Relaxed point defects in MgAl4As4S (R3m)

Each is one defect in a periodic cell, named by the atoms that it adds and removes. Nearby atoms may have rearranged, and its site needn't be the most stable one. Unless it was free, the lattice is the bulk crystal's, which may come from another functional.

One S vacancy (Al28As28Mg7S6, charge +2), relaxed in r2SCAN:
69
Lattice="-8.0217 -6.947 0 2.0054 -10.4205 0 0 -2.3157 16.4354" pbc="T T T"
Mg -2.01 -3.48 0.007
S -3.961 -11.56 0.923
S -0.034 -11.584 0.928
S -6.025 -8.161 0.924
S -2.049 -8.078 0.922
S -3.998 -4.662 0.927
S 0.016 -4.604 0.928
Al -3.966 -11.568 3.22
Al 0.016 -11.602 3.226
Al -6.038 -8.148 3.22
Al -2.042 -8.068 3.218
Al -4.008 -4.602 3.226
Al -0.036 -4.637 3.227
Al -6.02 -15.053 3.765
As -6.003 -12.686 4.01
As -1.99 -12.733 4.029
As -4.009 -9.264 4.016
As -0.051 -9.283 4.013
As -5.976 -5.828 4.015
As -2.018 -5.782 4.025
As -0.001 -2.333 4.029
Al -4 -16.22 6.543
Al -6.019 -12.712 6.538
Al -2.005 -12.739 6.515
Al -4.017 -9.261 6.503
Al -0.024 -9.273 6.541
Al -2.01 -5.778 6.509
Al -0.01 -2.316 6.517
As -6.017 -17.369 7.295
As -4.01 -13.896 7.286
As -6.016 -10.406 7.304
As -2.021 -10.43 7.302
As -3.994 -6.954 7.294
As 0.001 -6.946 7.276
As -2.004 -3.474 7.298
Al -6.017 -17.368 9.783
Al -4.006 -13.894 9.769
Al -6.013 -10.429 9.78
Al -2.01 -10.42 9.78
Al 0.002 -6.951 9.756
Al -4.01 -6.949 9.769
Al -2.004 -3.477 9.767
As -6.009 -15.049 10.548
As 0.003 -4.645 10.55
As -1.993 -15.059 10.551
As -4.003 -11.587 10.567
As 0.001 -11.586 10.552
As -6.005 -8.113 10.551
As -1.998 -8.103 10.551
Al -1.996 -15.053 13.011
Al -6.018 -15.009 13.007
Al -4.01 -11.578 13.033
Al -0.033 -11.598 13.009
Al -5.982 -8.122 13.009
Al -2.006 -8.092 13.012
Al -0.007 -4.64 13.009
As -4.024 -16.22 13.772
As 0.026 -9.275 13.773
As 0.007 -2.298 13.771
As -2.011 -12.752 13.859
As -6.017 -12.721 13.859
As -3.985 -9.265 13.857
As -1.999 -5.789 13.882
Mg -3.559 -15.961 16.191
Mg -0.447 -8.996 16.192
Mg -0.012 -2.853 16.186
Mg -5.963 -12.797 16.399
Mg -1.982 -12.667 16.398
Mg -4.087 -9.283 16.397

One S vacancy (Al28As28Mg7S6, charge -2), loosely relaxed in r2SCAN:
69
Lattice="-8.0217 -6.947 0 2.0054 -10.4205 0 0 -2.3157 16.4354" pbc="T T T"
Mg -2.021 -10.389 0
Mg -3.917 -6.95 0.011
Mg -4.374 -13.927 0.132
Mg 0.372 -6.953 0.141
Mg -5.996 -17.319 0.388
S -3.997 -11.556 0.913
S -0.092 -11.648 0.874
S -5.889 -8.172 0.869
S -1.861 -8.068 0.905
S -4.155 -4.632 0.906
S -0.054 -4.573 0.9
Al -6.011 -15.507 2.571
Al -4.07 -11.604 3.211
Al -0.005 -11.544 3.164
Al -2.006 -8.125 3.206
Al -6.05 -8.048 3.155
Al 0.052 -4.651 3.199
Al -4.024 -4.629 3.208
As -6.016 -12.935 3.857
As -4.003 -16.181 3.985
As -2.003 -12.726 3.988
As -4.041 -9.263 3.981
As 0.006 -9.247 3.97
As -1.997 -5.785 3.984
As -0.003 -2.31 3.968
Al -6.021 -12.761 6.344
Al -4.004 -16.19 6.443
Al -0.004 -9.238 6.433
Al 0.002 -2.305 6.438
Al -2.007 -12.733 6.454
Al -4.016 -9.264 6.45
Al -2.014 -5.79 6.459
As -6.019 -10.444 7.248
As -6.01 -17.358 7.272
As -4.015 -13.883 7.275
As -1.99 -10.417 7.278
As -4.015 -6.955 7.294
As 0.011 -6.932 7.282
As -1.998 -3.47 7.284
Al -6.016 -17.355 9.75
Al -4.019 -13.876 9.746
Al -6.022 -10.408 9.74
Al -1.991 -10.412 9.755
Al -4.013 -6.942 9.776
Al 0.011 -6.916 9.762
Al -2.008 -3.457 9.768
As -6.01 -15.044 10.577
As -2.009 -15.041 10.577
As -4.006 -11.561 10.56
As 0.018 -11.569 10.606
As -6.019 -8.1 10.6
As -1.984 -8.096 10.574
As 0.006 -4.601 10.607
Al -4.015 -11.555 13.046
Al -6.019 -15.053 13.071
Al -2.026 -15.039 13.074
Al 0.03 -11.558 13.114
Al -6.043 -8.085 13.113
Al -1.987 -8.096 13.064
Al 0.001 -4.57 13.119
As -4.015 -16.192 13.937
As -6.008 -12.726 13.858
As -2.005 -12.715 13.86
As -3.997 -9.245 13.867
As 0.013 -9.248 13.94
As -2.006 -5.777 13.855
As 0.009 -2.279 14.064
Mg -6.016 -12.782 16.432
Mg -2.122 -5.834 16.425

One S vacancy (Al28As28Mg7S6, charge +1, atomic moments summing to 0.2 μB), relaxed in r2SCAN:
69
Lattice="-8.0217 -6.947 0 2.0054 -10.4205 0 0 -2.3157 16.4354" pbc="T T T"
S -4.02 -11.576 0.922
S -0.014 -11.581 0.922
S -6.011 -8.108 0.924
S -2.014 -8.123 0.922
S -4.005 -4.646 0.922
S 0.01 -4.621 0.924
Al -6.018 -15.051 3.233
Al -4.004 -11.573 3.219
Al -0.003 -11.589 3.219
Al -6.026 -8.118 3.221
Al -2.021 -8.097 3.218
Al -4.008 -4.624 3.22
Al -0.015 -4.628 3.221
As -6.014 -12.73 3.982
As -2.002 -12.737 4.015
As -4.01 -9.265 4.006
As -0.006 -9.268 3.979
As -6.007 -5.799 3.984
As -2.008 -5.791 4.012
As -0.003 -2.323 4.016
Al -4.023 -16.205 6.491
Al -6.022 -12.747 6.487
Al -2.007 -12.734 6.497
Al -4.017 -9.263 6.488
Al 0.007 -9.256 6.485
Al -2.012 -5.788 6.495
Al -0.007 -2.321 6.499
As -6.014 -17.371 7.283
As -4.01 -13.896 7.282
As -6.014 -10.43 7.279
As -2 -10.415 7.274
As -4.012 -6.951 7.28
As 0 -6.95 7.286
As -2.007 -3.479 7.295
Al -6.016 -17.366 9.767
Al -4.008 -13.896 9.765
Al -6.016 -10.43 9.763
Al -1.998 -10.416 9.758
Al -4.014 -6.946 9.767
Al 0.001 -6.945 9.769
Al -2.01 -3.478 9.775
As -6.009 -15.053 10.563
As -2.004 -15.06 10.58
As -3.997 -11.581 10.554
As 0.007 -11.583 10.564
As -6.012 -8.113 10.559
As -1.997 -8.106 10.568
As 0.004 -4.632 10.573
Al -6.015 -15.03 13.035
Al -4.009 -11.571 13.029
Al -0.017 -11.584 13.034
Al -5.998 -8.111 13.031
Al -2.006 -8.097 13.048
Al 0 -4.633 13.048
Al -2.001 -15.05 13.056
As 0.026 -9.272 13.85
As 0.007 -2.294 13.842
As -4.023 -16.221 13.852
As -6.006 -12.726 13.858
As -2.009 -12.738 13.859
As -3.997 -9.265 13.86
As -1.996 -5.79 13.87
Mg -3.869 -16.133 16.377
Mg -6.01 -12.738 16.407
Mg -2.012 -12.74 16.408
Mg -4.015 -9.272 16.409
Mg -0.152 -9.178 16.374
Mg -2.005 -5.795 16.42
Mg -0.003 -2.506 16.361

One S vacancy (Al28As28Mg7S6, charge -1, atomic moments summing to 0.3 μB), relaxed in r2SCAN:
69
Lattice="-8.0217 -6.947 0 2.0054 -10.4205 0 0 -2.3157 16.4354" pbc="T T T"
Mg -3.951 -6.944 0.004
Mg -4.281 -13.92 0.086
Mg 0.266 -6.958 0.092
Mg -6.001 -17.208 0.287
S -4.015 -11.559 0.905
S -0.026 -11.595 0.904
S -5.96 -8.114 0.904
S -1.899 -8.082 0.897
S -4.12 -4.613 0.899
S -0.037 -4.595 0.901
Al -6.016 -15.283 2.681
Al -4.054 -11.611 3.2
Al -0.02 -11.575 3.196
Al -6.008 -8.093 3.197
Al -1.993 -8.136 3.197
Al -4.026 -4.652 3.199
Al 0.029 -4.655 3.194
As -6.019 -12.904 3.871
As -2.013 -12.753 3.994
As -4.01 -9.287 3.997
As 0.029 -9.262 3.964
As -6.03 -5.782 3.969
As -1.999 -5.805 3.987
As 0.004 -2.325 3.982
Al -4.019 -16.203 6.444
Al -6.022 -12.781 6.374
Al 0.007 -9.25 6.441
Al -2.008 -12.738 6.467
Al -4.016 -9.272 6.47
Al -2.015 -5.795 6.468
Al -0.001 -2.316 6.458
As -6.019 -10.459 7.246
As -6.012 -17.37 7.279
As -4.012 -13.896 7.273
As -1.989 -10.421 7.275
As -4.018 -6.956 7.286
As 0.005 -6.944 7.284
As -2.002 -3.478 7.29
Al -6.021 -10.419 9.742
Al -6.016 -17.361 9.759
Al -4.017 -13.885 9.753
Al -1.992 -10.414 9.759
Al -4.016 -6.947 9.774
Al 0.005 -6.927 9.772
Al -2.008 -3.466 9.776
As -2.01 -15.05 10.577
As -6.01 -15.048 10.577
As -4.003 -11.569 10.556
As 0.015 -11.575 10.597
As -6.018 -8.11 10.589
As -1.991 -8.102 10.576
As 0.007 -4.611 10.605
Al -4.01 -11.559 13.043
Al -6.019 -15.048 13.067
Al -2.02 -15.042 13.071
Al 0.022 -11.562 13.096
Al -6.037 -8.091 13.093
Al -1.997 -8.094 13.068
Al 0.002 -4.581 13.111
As -4.016 -16.199 13.917
As -6.005 -12.724 13.859
As -2.002 -12.721 13.859
As -4.002 -9.251 13.866
As 0.012 -9.252 13.92
As -2.004 -5.776 13.863
As 0.007 -2.276 14.027
Mg -6.031 -12.735 16.428
Mg -2.007 -12.727 16.428
Mg -2.077 -5.797 16.427

One As vacancy (Al28As27Mg7S7, charge +3), relaxed in r2SCAN:
69
Lattice="-8.0217 -6.947 0 2.0054 -10.4205 0 0 -2.3157 16.4354" pbc="T T T"
Mg -4.028 -13.938 0.042
Mg -1.995 -10.39 0.045
Mg 1.972 -10.426 0.047
Mg 0.022 -6.974 0.048
Mg -3.964 -6.935 0.044
Mg -2.04 -3.442 0.04
Mg -6.018 -10.418 0.737
S -6.018 -15.068 0.92
S -3.968 -11.616 0.92
S -0.012 -11.572 0.917
S -1.991 -8.099 0.917
S -6.005 -8.045 0.922
S -0.054 -4.654 0.921
S -4.013 -4.631 0.913
Al -6.029 -15.049 3.225
Al 0.002 -11.57 3.223
Al -2.008 -8.113 3.222
Al -4.014 -4.632 3.218
Al -3.981 -11.602 3.254
Al -6.016 -8.062 3.253
Al -0.04 -4.652 3.252
As -4.012 -16.184 4.015
As -1.978 -12.751 4.012
As -6.016 -12.733 3.996
As -4.014 -9.273 3.988
As 0 -9.264 4.003
As -2.025 -5.809 4.015
As 0.011 -2.321 3.981
Al -4.012 -16.202 6.483
Al -6.021 -12.733 6.481
Al -2.004 -12.742 6.478
Al -4.017 -9.266 6.469
Al -0.004 -9.26 6.469
Al -2.012 -5.794 6.483
Al 0.005 -2.317 6.461
As -6.016 -17.372 7.247
As -4.01 -13.891 7.275
As -6.014 -10.422 7.272
As -2.001 -10.427 7.251
As -4.012 -6.954 7.259
As 0.002 -6.949 7.271
As -1.994 -3.475 7.256
Al -6.028 -17.387 9.69
Al -3.974 -13.918 9.723
Al -6.013 -10.375 9.724
Al -1.987 -10.423 9.695
Al -0.04 -6.971 9.721
Al -4.011 -6.95 9.705
Al -2.008 -3.456 9.701
As -1.979 -15.064 10.53
As -6.014 -15.045 10.5
As -4.017 -11.592 10.508
As -6.013 -8.084 10.533
As -2.02 -8.123 10.534
As 0.025 -4.644 10.509
As 0.008 -11.58 10.565
Al -6.029 -15.606 12.821
Al -3.514 -11.293 12.821
Al -0.493 -4.349 12.823
Al -2.039 -15.059 12.966
Al 0.014 -11.569 13.034
Al -5.992 -8.115 12.967
Al -2.013 -8.079 12.97
As -3.995 -16.219 13.891
As -1.976 -12.771 13.893
As -4.004 -9.23 13.894
As -0.042 -9.242 13.9
As -2.048 -5.808 13.888
As 0.045 -2.287 13.897

One As vacancy (Al28As27Mg7S7, charge -3), loosely relaxed in r2SCAN:
69
Lattice="-8.0217 -6.947 0 2.0054 -10.4205 0 0 -2.3157 16.4354" pbc="T T T"
Mg -4.047 -13.851 0.027
Mg 1.996 -10.405 0.034
Mg -4.036 -6.951 0.041
Mg -0.027 -6.932 0.016
Mg -6.034 -10.482 0.073
Mg -2.092 -10.472 0.079
Mg -1.996 -3.492 0.064
S -6.043 -15.034 0.817
S -0.008 -11.574 0.926
S -6.036 -8.118 0.929
S -2.042 -8.137 0.925
S -0.03 -4.658 0.946
S -4.033 -4.628 0.921
S -4.068 -11.611 1.012
Al -6.002 -14.266 3.113
Al 0.09 -11.552 3.26
Al -2.068 -8.238 3.267
Al -6.035 -8.11 3.279
Al -4.024 -4.647 3.267
Al 0.286 -5.117 3.38
Al -4.401 -12.155 3.519
As -4.123 -16.119 3.946
As 0.148 -9.115 3.936
As -1.96 -12.72 3.999
As -4.103 -9.503 3.979
As -2.051 -5.885 3.998
As 0.032 -2.492 3.979
Al -5.949 -12.543 5.969
Al -4.009 -16.146 6.407
Al -4.036 -9.26 6.438
Al 0.026 -9.185 6.405
Al 0.029 -2.306 6.441
Al -1.987 -12.74 6.454
Al -1.984 -5.81 6.45
As -4.045 -13.83 7.227
As -1.972 -10.387 7.248
As 0.115 -6.861 7.188
As -6.005 -17.345 7.255
As -6.006 -10.409 7.305
As -4.014 -6.932 7.259
As -1.978 -3.477 7.28
Al -6.007 -17.356 9.722
Al -4.005 -13.874 9.684
Al -6.007 -10.415 9.744
Al -1.992 -10.401 9.716
Al -4.01 -6.937 9.722
Al 0.035 -6.922 9.661
Al -1.987 -3.474 9.736
As -1.978 -8.08 10.532
As -5.997 -15.039 10.55
As -1.996 -15.041 10.552
As -3.986 -11.571 10.568
As 0.014 -11.575 10.56
As -6.004 -8.098 10.57
As 0.02 -4.636 10.577
Al -6.017 -15.04 13.037
Al -2.005 -15.04 13.036
Al -0.003 -11.574 13.048
Al -6.017 -8.093 13.049
Al -2.004 -8.087 13.024
Al -4.005 -11.575 13.054
Al 0.001 -4.635 13.056
As -4 -16.199 13.863
As -6.006 -12.733 13.893
As -1.998 -12.737 13.899
As -3.999 -9.254 13.874
As -0.004 -9.255 13.852
As -2.007 -5.783 13.887
As 0.007 -2.317 13.872

One As vacancy (Al28As27Mg7S7, charge +1), relaxed in r2SCAN:
69
Lattice="-8.0217 -6.947 0 2.0054 -10.4205 0 0 -2.3157 16.4354" pbc="T T T"
Mg -4.017 -13.887 0.026
Mg -2.011 -10.414 0.027
Mg -8.017 -6.954 0.038
Mg -4.026 -6.953 0.032
Mg 0.007 -6.938 0.04
Mg -2.003 -3.488 0.038
S -4.064 -11.546 0.837
S -6.02 -8.178 0.843
S 0.06 -4.595 0.844
S -6.015 -15.061 0.925
S -0.009 -11.582 0.913
S -2.002 -8.093 0.916
S -4.02 -4.636 0.914
Al -6.021 -15.062 3.22
Al -4.037 -11.563 3.153
Al -0.014 -11.581 3.21
Al -6.023 -8.139 3.157
Al -2.007 -8.098 3.212
Al -4.017 -4.632 3.21
Al 0.024 -4.614 3.156
As -6.011 -12.739 3.985
As -2.025 -12.733 3.984
As -4.009 -9.266 3.989
As -0.005 -9.271 4.017
As -6.012 -5.821 3.976
As -1.983 -5.775 3.975
As -0.001 -2.319 3.994
Al -4.012 -16.224 6.462
Al -6.017 -12.735 6.469
Al -2.012 -12.739 6.473
Al -4.015 -9.264 6.474
Al -0.011 -9.267 6.497
Al -1.995 -5.779 6.462
Al 0.001 -2.31 6.48
As -6.013 -17.363 7.295
As -4.009 -13.907 7.272
As -6.014 -10.425 7.286
As -2.015 -10.435 7.301
As -3.996 -6.946 7.269
As 0.005 -6.946 7.285
As -1.994 -3.473 7.293
Al -3.995 -13.903 9.745
Al -4.003 -6.944 9.748
Al -6.015 -17.355 9.774
Al -6.017 -10.405 9.757
Al -2.011 -10.435 9.781
Al -0.011 -6.96 9.755
Al -1.998 -3.469 9.779
As -1.986 -15.056 10.576
As -6.006 -15.022 10.584
As -4.037 -11.6 10.585
As 0.015 -11.576 10.584
As -6.008 -8.092 10.566
As -2.008 -8.123 10.572
As 0.033 -4.654 10.59
Al -6.007 -15.055 13.046
Al -1.981 -15.03 13.049
Al -3.998 -11.566 13.044
Al 0.032 -11.561 13.046
Al -2.02 -8.153 13.038
Al -6.034 -8.078 13.027
Al -0.054 -4.624 13.045
As -4.007 -16.162 13.89
As -2.01 -12.703 13.891
As -4.065 -9.271 13.894
As 0.027 -9.222 13.906
As -2.006 -5.855 13.903
As 0.031 -2.316 13.902
Mg -6.013 -12.741 16.052

One As vacancy (Al28As27Mg7S7, charge -1), relaxed in r2SCAN:
69
Lattice="-8.0217 -6.947 0 2.0054 -10.4205 0 0 -2.3157 16.4354" pbc="T T T"
Mg -3.965 -6.995 0.004
Mg -5.987 -10.511 0.054
Mg 0.072 -6.949 0.066
Mg -1.821 -3.558 0.125
S -5.899 -15.052 0.844
S -3.943 -11.657 0.842
S 0.088 -11.594 0.908
S -5.972 -8.158 0.913
S -1.963 -8.164 0.917
S -3.905 -4.669 0.913
S 0.179 -4.748 1.242
Al -5.631 -14.624 3.117
Al -4.167 -12.107 3.118
Al 0.113 -11.463 3.206
Al -2.004 -8.251 3.23
Al -5.975 -8.171 3.223
Al -3.887 -4.648 3.228
Al 0.235 -4.819 3.728
As -4.066 -9.561 3.949
As -1.91 -12.706 3.957
As 0.224 -9.064 3.955
As -5.925 -5.806 3.965
As 0.017 -2.327 4.045
As -1.994 -5.926 4.059
Al -6.388 -12.533 6.122
Al -4.075 -16.137 6.428
Al -2.088 -12.698 6.423
Al -4.102 -9.282 6.427
Al -0.035 -9.183 6.434
Al -2.12 -5.797 6.51
Al -0.069 -2.23 6.5
As -4.221 -13.76 7.068
As -2.041 -10.375 7.242
As -6.069 -17.293 7.286
As -6.11 -10.38 7.291
As -4.12 -6.953 7.27
As -0.091 -6.9 7.299
As -2.084 -3.443 7.267
Al -4.104 -13.837 9.623
Al -2.038 -10.384 9.731
Al -4.062 -6.938 9.741
Al -2.054 -3.448 9.739
Al -6.057 -17.332 9.753
Al -6.071 -10.415 9.754
Al -0.043 -6.918 9.76
As -2.071 -15.021 10.496
As -4.041 -11.56 10.539
As -6.046 -15.018 10.554
As -0.032 -11.551 10.562
As -6.057 -8.1 10.552
As -2.041 -8.08 10.576
As -0.05 -4.615 10.584
Al -6.03 -15.029 13.041
Al -2.014 -15.038 13.01
Al -4.033 -11.579 13.037
Al -6.032 -8.107 13.024
Al -0.014 -11.552 13.05
Al -2.02 -8.087 13.066
Al -0.025 -4.622 13.067
As -4.005 -16.208 13.797
As -2.01 -12.732 13.844
As -6.033 -12.73 13.895
As -4.021 -9.265 13.861
As -0.003 -9.241 13.898
As -2.009 -5.782 13.927
As -0.007 -2.301 13.864
Mg -3.898 -16.251 16.341
Mg -1.945 -12.786 16.417
Mg -7.947 -9.271 16.432

One As vacancy (Al28As27Mg7S7, charge -2, atomic moments summing to 0.4 μB), loosely relaxed in r2SCAN:
69
Lattice="-8.0217 -6.947 0 2.0054 -10.4205 0 0 -2.3157 16.4354" pbc="T T T"
Mg -6.008 -10.446 0.041
Mg -3.979 -6.946 0.023
Mg -5.965 -17.244 0.068
Mg 0.074 -6.919 0.078
Mg -1.885 -3.488 0.099
S -3.955 -11.584 0.815
S 0.066 -11.534 0.909
S -5.997 -8.094 0.914
S -1.978 -8.116 0.919
S -3.948 -4.621 0.916
S -5.944 -14.946 1.014
S 0.095 -4.662 1.097
Al -4.241 -12.01 3.112
Al 0.076 -11.443 3.224
Al -2.018 -8.208 3.246
Al -5.999 -8.11 3.237
Al -3.923 -4.619 3.245
Al -5.689 -14.373 3.43
Al 0.297 -4.803 3.572
As -4.075 -9.499 3.939
As -1.956 -12.673 3.953
As 0.179 -9.061 3.974
As -1.976 -5.869 4.015
As -5.967 -5.749 3.985
As 0.002 -2.321 4.013
Al -6.285 -12.801 5.958
Al -4.034 -16.178 6.444
Al -2.069 -12.746 6.426
Al -4.097 -9.334 6.417
Al -0.046 -9.234 6.435
Al -2.081 -5.838 6.474
Al -0.035 -2.298 6.468
As -4.143 -13.835 7.162
As -6.09 -10.534 7.187
As -6.049 -17.347 7.266
As -2.039 -10.428 7.254
As -4.08 -7.006 7.27
As -0.063 -6.95 7.294
As -2.059 -3.49 7.261
Al -6.039 -17.364 9.728
Al -4.057 -13.882 9.659
Al -6.055 -10.469 9.672
Al -2.027 -10.415 9.731
Al -4.046 -6.974 9.737
Al -0.026 -6.945 9.748
Al -2.036 -3.479 9.73
As -2.04 -15.062 10.524
As -4.031 -11.585 10.54
As -6.046 -8.15 10.532
As -6.03 -15.053 10.558
As -0.013 -11.579 10.558
As -2.022 -8.109 10.581
As -0.028 -4.636 10.578
Al -2.011 -15.055 13.024
Al -6.026 -15.044 13.042
Al -4.029 -11.579 13.03
Al -0.006 -11.566 13.045
Al -6.031 -8.119 13.019
Al -2.012 -8.099 13.068
Al -0.015 -4.62 13.066
As -4.008 -16.223 13.827
As -2.007 -12.738 13.837
As -6.024 -12.733 13.88
As -4.018 -9.269 13.869
As 0.002 -9.258 13.9
As -2.005 -5.786 13.913
As -0.002 -2.301 13.897
Mg -3.977 -16.214 16.407
Mg -1.957 -12.731 16.417

One Mg vacancy (Al28As28Mg6S7, charge -2), relaxed in r2SCAN:
69
Lattice="-8.0217 -6.947 0 2.0054 -10.4205 0 0 -2.3157 16.4354" pbc="T T T"
Mg -4.065 -13.935 0.008
Mg -1.942 -10.451 0.009
Mg -6.019 -10.353 0.009
Mg -4.074 -6.975 0.003
Mg 0.062 -6.993 0.004
Mg -1.995 -3.403 0.002
S -6.011 -15.057 0.91
S -4.009 -11.581 0.897
S 0.001 -11.58 0.91
S -6.012 -8.107 0.911
S -2.007 -8.099 0.897
S -4 -4.631 0.899
S 0 -4.642 0.896
Al -6.02 -15.045 3.124
Al -0.011 -11.582 3.124
Al -6.011 -8.109 3.124
Al -4.016 -11.578 3.177
Al -2.003 -8.115 3.176
Al -4.023 -4.632 3.179
Al 0.002 -4.622 3.177
As -6.014 -12.74 3.995
As -2.005 -12.739 3.994
As -4.006 -9.266 3.999
As 0.007 -9.268 3.99
As -6.018 -5.796 3.985
As -2.001 -5.794 3.988
As 0.003 -2.312 3.984
Al -4.016 -16.209 6.448
Al -0.003 -2.314 6.447
Al -6.02 -12.734 6.46
Al -2.012 -12.738 6.459
Al -4.012 -9.265 6.463
Al -0.003 -9.263 6.453
Al -2.012 -5.79 6.462
As -6.013 -17.37 7.278
As -4.01 -13.898 7.282
As -6.016 -10.422 7.28
As -2.001 -10.426 7.284
As -4.013 -6.95 7.282
As 0.001 -6.948 7.282
As -2.002 -3.476 7.276
Al -6.019 -17.375 9.762
Al -4.014 -13.895 9.766
Al -6.022 -10.416 9.763
Al -1.998 -10.427 9.77
Al -4.019 -6.951 9.77
Al -0.001 -6.94 9.769
Al -2 -3.473 9.761
As -6.013 -15.058 10.569
As -1.999 -15.055 10.568
As -4.007 -11.58 10.569
As 0.009 -11.587 10.581
As -6.016 -8.109 10.58
As -2 -8.11 10.567
As 0.007 -4.63 10.578
Al -2.01 -15.051 13.069
Al -6.024 -15.042 13.07
Al -4.01 -11.573 13.071
Al 0.068 -11.617 13.092
Al -6.093 -8.138 13.091
Al -2.01 -8.1 13.063
Al -0.002 -4.544 13.09
As -4.011 -16.21 13.86
As -6.016 -12.73 13.862
As -1.996 -12.734 13.861
As -4.014 -9.254 13.856
As -0.001 -9.268 13.857
As -1.993 -5.786 13.856
As 0.003 -2.315 14.027

One Mg vacancy (Al28As28Mg6S7, charge -1, atomic moments summing to 0.5 μB), loosely relaxed in r2SCAN:
69
Lattice="-8.0217 -6.947 0 2.0054 -10.4205 0 0 -2.3157 16.4354" pbc="T T T"
Mg -6.029 -10.351 0.049
Mg -4.065 -13.926 0.061
Mg -1.955 -10.453 0.059
Mg -4.072 -6.978 0.063
Mg 0.067 -6.991 0.056
Mg -2.002 -3.405 0.051
S -6.007 -15.109 0.886
S -4.02 -11.576 0.915
S 0.037 -11.554 0.882
S -6.068 -8.076 0.878
S -2.003 -8.102 0.911
S -4.006 -4.632 0.918
S -0.006 -4.638 0.913
Al -6.024 -15.052 3.112
Al -0.011 -11.58 3.108
Al -6.023 -8.105 3.106
Al -4.024 -11.575 3.2
Al -2.004 -8.121 3.196
Al -4.03 -4.634 3.203
Al -0.001 -4.621 3.199
As -6.02 -12.75 3.999
As -2.003 -12.735 3.993
As -4.021 -9.258 4
As 0.013 -9.277 3.985
As -6.032 -5.803 3.983
As -2.006 -5.798 3.995
As -0.003 -2.303 3.979
Al -4.019 -16.214 6.448
Al -0.002 -9.277 6.448
Al -0.006 -2.319 6.446
Al -6.022 -12.739 6.463
Al -2.021 -12.741 6.456
Al -4.02 -9.271 6.461
Al -2.014 -5.795 6.464
As -6.012 -17.379 7.288
As -4.015 -13.905 7.284
As -6.022 -10.425 7.287
As -2.006 -10.429 7.279
As -4.016 -6.957 7.283
As 0 -6.963 7.269
As -2.009 -3.477 7.273
Al 0 -6.97 9.743
Al -2.014 -3.483 9.747
Al -6.017 -17.373 9.771
Al -4.016 -13.904 9.759
Al -6.015 -10.429 9.761
Al -2.02 -10.425 9.753
Al -4.002 -6.952 9.76
As -0.001 -4.655 10.541
As -6.011 -15.063 10.581
As -2.003 -15.06 10.575
As -4.009 -11.591 10.576
As -0.004 -11.589 10.566
As -6.009 -8.116 10.591
As -1.997 -8.116 10.578
Al 0 -4.656 13.028
Al -6.013 -15.038 13.07
Al -1.988 -15.035 13.064
Al -4.021 -11.572 13.064
Al -0.066 -11.534 13.061
Al -1.983 -8.087 13.071
Al -5.903 -8.041 13.089
As 0.026 -2.281 13.627
As -3.989 -16.171 13.901
As -6.012 -12.728 13.89
As -2.015 -12.728 13.899
As -3.964 -9.263 13.908
As 0.016 -9.244 13.9
As -1.994 -5.779 13.895

One Al vacancy (Al27As28Mg7S7, charge -3), relaxed in r2SCAN:
69
Lattice="-8.0217 -6.947 0 2.0054 -10.4205 0 0 -2.3157 16.4354" pbc="T T T"
Mg -6.019 -17.282 0.052
Mg -4.085 -13.937 0.056
Mg -6.014 -10.429 0.057
Mg -2 -10.417 0.054
Mg 0.074 -6.991 0.055
Mg -4.02 -6.944 0.054
Mg -2.004 -3.474 0.058
S -6.016 -15.053 0.821
S -4.003 -11.579 0.937
S -0.002 -11.581 0.934
S -6.02 -8.111 0.934
S -2.011 -8.1 0.933
S -4.006 -4.632 0.935
S 0 -4.63 0.936
Al -4.107 -11.618 3.283
Al -0.049 -11.475 3.277
Al -1.93 -8.168 3.277
Al -6.012 -8.003 3.279
Al -4.071 -4.718 3.278
Al 0.11 -4.646 3.28
As -4.154 -16.12 3.925
As -6.012 -12.922 3.925
As 0.152 -9.175 3.92
As -2.016 -12.771 3.978
As -4.012 -9.263 3.978
As -1.963 -5.794 3.979
As -0.019 -2.289 3.973
Al -3.999 -16.217 6.334
Al -6.019 -12.715 6.33
Al -0.024 -9.272 6.327
Al -2.03 -12.739 6.439
Al -4.017 -9.261 6.441
Al -1.991 -5.805 6.439
Al 0.004 -2.292 6.435
As 0.025 -6.963 7.249
As -6.016 -17.344 7.251
As -4.028 -13.907 7.253
As -6.017 -10.423 7.278
As -2.003 -10.423 7.278
As -4.009 -6.945 7.275
As -2.001 -3.474 7.258
Al -6.017 -17.364 9.712
Al -4.015 -13.896 9.714
Al -6.018 -10.414 9.736
Al -2.012 -10.424 9.736
Al 0.002 -6.954 9.708
Al -4.011 -6.947 9.732
Al -2.002 -3.472 9.725
As -6.011 -15.054 10.564
As -1.997 -15.049 10.559
As -4.011 -11.587 10.574
As 0.008 -11.58 10.565
As -6.014 -8.101 10.571
As -2 -8.107 10.563
As 0.006 -4.643 10.558
Al -2.005 -15.044 13.044
Al -2.012 -8.1 13.046
Al -0.001 -4.635 13.044
Al -6.018 -15.059 13.054
Al -4.015 -11.576 13.06
Al 0.006 -11.568 13.055
Al -6.03 -8.095 13.059
As -3.991 -16.199 13.875
As -6.013 -12.743 13.888
As -1.997 -12.732 13.885
As -4.012 -9.26 13.884
As -0.011 -9.252 13.875
As -2.002 -5.788 13.885
As 0.002 -2.335 13.872
